Relaxed structures: R-3c Al2O3(01-12) on Cmc21 Al4CO4(110)

2 cells of Al2O3(01-12) on 1 of Al4CO4(110), with [01-1-1] along [1-10]; the film is strained by +0.2% and −4.5% in the plane and +2.1% along its normal. The learned potential PET-MAD placed the film on the substrate, for up to three pairs of terminations. DFT then relaxed up to 6 Å on each side of the interface, with the rest of the substrate held and the rest of the film rigid, and the same atoms of each slab alone.

The interface (72 Al, 8 C and 92 O atoms), relaxed in r2SCAN+rVV10:
172
Lattice="5.126 0 0 0 9.0732 0 0 0 50.4" pbc="T T F"
O 0.474 2.805 6.768
Al 4.39 1.924 7.592
Al 1.533 3.632 7.792
O 4.766 0.342 8.056
C 3.118 2.967 8.58
O 0.58 4.894 8.623
O 3.067 6.008 8.723
Al 3.996 4.625 9.197
Al 1.474 6.336 9.17
Al 4.904 9.049 9.732
Al 2.468 1.869 10.021
O 3.256 0.305 10.406
O 0.736 1.397 10.428
C 0.732 7.489 10.436
O 4.222 4.814 10.99
Al 2.175 8.342 11.406
O 2.462 2.725 11.596
Al 4.776 6.43 11.579
Al 0.98 1.893 12.179
O 3.298 7.243 12.172
Al 3.605 3.798 12.363
O 1.604 0.299 12.789
C 5.036 2.943 13.34
O 5.043 5.942 13.345
O 2.533 4.835 13.415
Al 3.314 6.432 13.761
Al 0.853 4.527 13.976
Al 1.713 9.064 14.556
Al 4.379 1.895 14.772
O 0.034 0.299 15.118
O 2.65 1.405 15.188
C 2.657 7.48 15.193
O 0.963 4.835 15.744
Al 4.091 8.337 16.16
Al 1.576 6.432 16.339
O 4.395 2.708 16.365
Al 2.912 1.895 16.946
O 0.093 7.245 16.92
Al 0.397 3.8 17.125
O 3.525 0.299 17.541
C 1.831 2.943 18.093
O 1.838 5.942 18.097
O 4.454 4.835 18.168
Al 0.11 6.432 18.513
Al 2.775 4.527 18.729
Al 3.635 9.064 19.309
Al 1.174 1.895 19.524
O 1.955 0.299 19.87
O 4.572 1.405 19.94
C 4.578 7.48 19.945
O 2.863 4.869 20.493
Al 0.897 8.327 20.922
O 1.172 2.733 21.106
Al 3.504 6.442 21.127
Al 4.836 1.893 21.683
O 2.018 7.244 21.719
Al 2.274 3.856 21.858
O 0.354 0.316 22.286
C 3.715 2.967 22.779
O 3.743 5.911 22.89
O 1.208 4.82 22.96
Al 2.018 6.412 23.324
Al 4.655 4.474 23.56
Al 2.953 1.775 23.963
Al 0.416 9.054 24.08
O 3.854 0.381 24.428
O 1.49 1.278 24.7
C 1.324 7.433 24.753
O 4.639 4.685 25.321
Al 2.673 8.605 25.541
Al 5.122 6.396 25.72
O 4.021 7.654 26.175
O 2.645 0.344 27.181
O 0.094 1.14 27.318
Al 4.388 4.242 27.32
O 2.735 4.98 27.315
O 0.222 5.788 27.399
Al 1.732 1.802 27.66
Al 4.404 8.684 27.662
Al 1.912 6.401 27.877
O 3.292 2.769 28.135
O 0.742 3.325 28.163
O 0.803 7.848 28.403
O 3.32 7.329 28.537
Al 4.736 1.952 29.009
Al 2.281 4.139 29.025
Al 4.789 6.403 29.172
Al 2.225 8.709 29.192
O 3.955 0.376 29.481
O 1.441 1.235 29.454
O 3.998 4.838 29.495
O 1.438 5.701 29.543
O 4.867 2.606 30.776
O 2.308 3.455 30.782
O 4.87 7.144 30.854
O 2.288 8.018 30.878
Al 1.483 1.907 31.167
Al 4.056 4.172 31.172
Al 1.502 6.42 31.225
Al 4.063 8.733 31.192
O 0.401 0.506 31.923
O 2.961 1.052 31.931
O 0.399 5.025 31.944
O 2.965 5.571 31.943
Al 4.432 1.893 32.671
Al 1.869 4.183 32.67
Al 4.432 6.43 32.671
Al 1.869 8.719 32.67
O 1.066 2.602 33.021
O 3.629 3.474 33.02
O 1.066 7.139 33.021
O 3.629 8.01 33.02
O 1.948 0.334 34.384
O 4.508 1.205 34.385
O 1.948 4.871 34.384
O 4.508 5.741 34.385
Al 1.143 1.914 34.736
Al 3.704 4.161 34.734
Al 1.143 6.451 34.736
Al 3.704 8.698 34.734
O 2.61 2.765 35.475
O 0.048 3.311 35.475
O 2.61 7.301 35.475
O 0.048 7.847 35.475
Al 4.079 1.914 36.215
Al 1.516 4.161 36.217
Al 4.079 6.451 36.215
Al 1.516 8.698 36.217
O 3.276 0.334 36.566
O 0.712 1.206 36.566
O 3.276 4.87 36.566
O 0.712 5.742 36.566
O 4.158 2.603 37.93
O 1.592 3.473 37.931
O 4.158 7.139 37.93
O 1.592 8.01 37.931
Al 0.788 1.893 38.28
Al 3.352 4.183 38.281
Al 0.788 6.429 38.28
Al 3.352 8.719 38.281
O 4.82 0.497 39.021
O 2.258 1.042 39.02
O 4.82 5.033 39.021
O 2.258 5.579 39.02
Al 3.728 1.893 39.761
Al 1.164 4.182 39.76
Al 3.728 6.43 39.761
Al 1.164 8.719 39.76
O 0.355 2.608 40.132
O 2.918 3.466 40.13
O 0.355 7.145 40.132
O 2.918 8.002 40.13
O 1.223 0.342 41.444
O 3.786 1.198 41.445
O 1.223 4.878 41.444
O 3.786 5.735 41.445
Al 0.439 1.933 41.867
Al 3.001 4.144 41.866
Al 0.439 6.47 41.867
Al 3.001 8.681 41.866
O 1.901 2.772 42.65
O 4.465 3.305 42.648
O 1.901 7.308 42.65
O 4.465 7.841 42.648
Al 3.41 1.787 43.217
Al 0.847 4.291 43.217
Al 3.41 6.324 43.217
Al 0.847 8.828 43.217
O 2.5 0.35 43.635
O 5.063 1.191 43.635
O 2.5 4.887 43.635
O 5.063 5.728 43.635

The strained slab of R-3c Al2O3(01-12) alone (40 Al and 60 O atoms), relaxed in r2SCAN+rVV10:
100
Lattice="5.126 0 0 0 9.0732 0 0 0 30.24" pbc="T T F"
O 2.721 0.348 6.966
O 0.158 1.189 6.966
O 2.721 4.884 6.966
O 0.159 5.726 6.966
Al 1.815 1.787 7.378
Al 4.378 4.287 7.378
Al 1.815 6.323 7.378
Al 4.378 8.824 7.378
O 3.323 2.77 7.953
O 0.76 3.305 7.953
O 3.323 7.306 7.953
O 0.76 7.841 7.953
Al 4.789 1.929 8.729
Al 2.226 4.145 8.729
Al 4.789 6.466 8.729
Al 2.226 8.681 8.729
O 4.006 0.338 9.151
O 1.443 1.199 9.151
O 4.007 4.875 9.151
O 1.444 5.735 9.151
O 4.868 2.606 10.462
O 2.305 3.467 10.462
O 4.868 7.143 10.462
O 2.305 8.005 10.462
Al 1.497 1.893 10.838
Al 4.061 4.18 10.839
Al 1.498 6.43 10.838
Al 4.061 8.717 10.839
O 0.403 0.496 11.58
O 2.966 1.042 11.579
O 0.403 5.033 11.58
O 2.966 5.578 11.58
Al 4.435 1.892 12.312
Al 1.872 4.182 12.31
Al 4.435 6.429 12.312
Al 1.872 8.718 12.31
O 1.069 2.601 12.661
O 3.632 3.473 12.66
O 1.069 7.138 12.661
O 3.632 8.009 12.66
O 1.951 0.333 14.025
O 4.511 1.204 14.025
O 1.951 4.87 14.025
O 4.511 5.74 14.025
Al 1.146 1.913 14.376
Al 3.707 4.16 14.375
Al 1.146 6.45 14.376
Al 3.707 8.697 14.375
O 2.613 2.764 15.116
O 0.051 3.31 15.115
O 2.613 7.3 15.116
O 0.051 7.846 15.115
Al 4.082 1.913 15.856
Al 1.519 4.16 15.858
Al 4.082 6.45 15.856
Al 1.519 8.697 15.858
O 3.279 0.333 16.207
O 0.715 1.205 16.206
O 3.279 4.869 16.207
O 0.715 5.741 16.206
O 4.161 2.602 17.571
O 1.595 3.472 17.571
O 4.161 7.138 17.571
O 1.595 8.009 17.571
Al 0.791 1.892 17.921
Al 3.355 4.182 17.922
Al 0.791 6.428 17.921
Al 3.355 8.718 17.922
O 4.823 0.496 18.662
O 2.261 1.041 18.661
O 4.823 5.032 18.662
O 2.261 5.578 18.661
Al 3.731 1.892 19.401
Al 1.167 4.181 19.401
Al 3.731 6.429 19.401
Al 1.167 8.718 19.401
O 0.358 2.607 19.772
O 2.921 3.465 19.771
O 0.358 7.144 19.772
O 2.921 8.002 19.771
O 1.226 0.341 21.085
O 3.789 1.197 21.086
O 1.226 4.877 21.085
O 3.789 5.734 21.086
Al 0.442 1.932 21.508
Al 3.004 4.143 21.506
Al 0.442 6.469 21.508
Al 3.004 8.68 21.506
O 1.904 2.771 22.291
O 4.468 3.304 22.289
O 1.904 7.307 22.291
O 4.468 7.84 22.289
Al 3.413 1.786 22.858
Al 0.85 4.29 22.857
Al 3.413 6.322 22.858
Al 0.85 8.827 22.857
O 2.503 0.349 23.276
O 5.066 1.19 23.275
O 2.503 4.886 23.276
O 5.066 5.727 23.275
